Relaxed structures from a DFT study of the reaction O-SiH(NMe2)2* + NH2 → O-SiH(NMe2)(NMeCH2)* + NH3 (hydrogen abstraction by a radical; following O-H* + SiH(NMe2)3 → O-SiH(NMe2)2* + HNMe2; the grafted Si is bonded to one O of the surface) on α-cristobalite SiO2(101) with 4.9 single silanols per nm²

They can include metastable forms, forms that only their symmetry keeps from distorting, and reference structures, such as a clean host or a free molecule. Many lattices were held, and may come from another functional. Learned potentials proposed many of the starting structures, and made any amorphous part.

A slab (4 C, 27 H, 2 N, 64 O and 33 Si atoms, net moment 1 μB), relaxed in r2SCAN+rVV10 with the first 40 atoms held:
130
Lattice="12.8567 0 0 -2.0524 12.6918 0 0 0 27.5" pbc="T T F"
H 7.08 2.814 6
H 3.353 5.987 6
H -0.375 9.16 6
H 8.755 12.333 6
H 1.73 0.184 6.474
H 10.859 3.357 6.474
H 7.132 6.53 6.474
H 3.405 9.703 6.474
O 5.86 1.102 7.332
O 2.133 4.275 7.332
O 11.262 7.448 7.332
O 7.535 10.621 7.332
Si 6.589 2.542 7.355
Si 2.862 5.715 7.355
Si -0.866 8.888 7.355
Si 8.264 12.061 7.355
Si 2.254 0.294 7.843
O 9.266 0.518 7.774
Si 11.383 3.467 7.843
O 5.539 3.691 7.774
Si 7.656 6.64 7.843
O 1.812 6.864 7.774
Si 3.929 9.813 7.843
O 10.942 10.037 7.774
O 0 2.816 7.898
O 9.129 5.989 7.898
O 5.402 9.162 7.898
O 1.675 12.335 7.898
Si 5.232 0.017 8.345
O 2.383 1.84 8.29
Si 1.505 3.19 8.345
O 11.512 5.013 8.29
Si 10.634 6.363 8.345
O 7.785 8.186 8.29
Si 6.907 9.536 8.345
O 4.058 11.358 8.29
O 7.806 2.577 8.414
O 4.078 5.75 8.414
O 0.351 8.923 8.414
O 9.48 12.096 8.414
Si 9.107 1.721 8.849
O 10.409 2.678 8.865
Si 5.377 4.889 8.855
O 6.679 5.846 8.867
Si 1.651 8.069 8.862
O 2.958 9.018 8.865
Si 10.776 11.238 8.852
O -0.774 12.19 8.867
O 5.281 0.654 9.822
O 1.533 3.832 9.824
O 10.659 7.003 9.825
O 6.909 10.16 9.833
O 8.928 1.149 10.348
O 5.179 4.289 10.346
O 10.538 10.673 10.346
O 1.459 7.55 10.385
Si 4.587 0.378 11.246
O 0.066 2.167 11.229
O 9.153 5.368 11.228
O 1.762 11.649 11.19
Si 0.862 3.579 11.264
Si 9.971 6.767 11.259
O 5.477 8.517 11.309
Si 6.259 9.937 11.291
O 3.551 1.582 11.547
O -0.145 4.796 11.6
O 8.971 7.989 11.591
O 5.254 11.157 11.623
Si 9.398 1.389 11.878
Si 5.635 4.491 11.888
Si 1.908 7.747 11.934
Si 11.048 10.872 11.87
O -0.337 10.246 12.036
O 7.119 3.907 12.148
O 10.86 0.767 12.153
O 9.523 2.959 12.238
O 3.375 7.128 12.182
O 5.723 6.058 12.252
O -1.678 12.437 12.259
O 5.73 0.408 12.394
Si 12.412 1.131 12.375
O 2.022 3.572 12.394
Si 8.661 4.317 12.367
O 11.123 6.757 12.396
Si 4.935 7.457 12.418
O 2.008 9.298 12.391
O 7.435 9.975 12.4
Si 1.179 10.692 12.377
Si 3.329 2.673 12.725
Si -0.401 5.91 12.749
O 8.325 0.64 12.824
O 4.603 3.669 12.835
Si 8.745 9.099 12.753
O 10.02 10.09 12.849
Si 5.037 12.292 12.754
O 0.849 6.93 12.854
O -0.201 1.824 13.833
O 8.888 4.998 13.834
O 1.275 11.537 13.752
O 5.16 8.054 13.91
H 3.152 0.909 14.069
O 3.005 1.871 14.109
H 0.711 1.782 14.158
H 9.799 4.968 14.161
O -0.744 5.169 14.161
H 6.073 8.218 14.185
O 8.402 8.36 14.164
O 4.861 11.59 14.19
H -0.406 4.273 14.281
H 8.715 7.454 14.278
H 1.949 11.339 14.499
H 5.868 1.447 14.618
H 3.396 9.161 15.025
H 1.696 9.253 15.524
C 6.148 1.717 15.637
H 6.945 2.467 15.583
C 2.717 9.553 15.785
N 2.803 11.024 15.844
Si 4.441 11.643 15.755
H 5.271 2.171 16.113
N 6.602 0.546 16.379
H 5.346 10.779 16.538
H 0.894 11.283 16.679
H 2.972 9.097 16.751
C 1.93 11.567 16.893
H 1.996 12.656 16.913
C 6.966 0.763 17.701
H 2.192 11.185 17.888
H 7.118 1.783 18.026
H 5.333 12.629 18.26
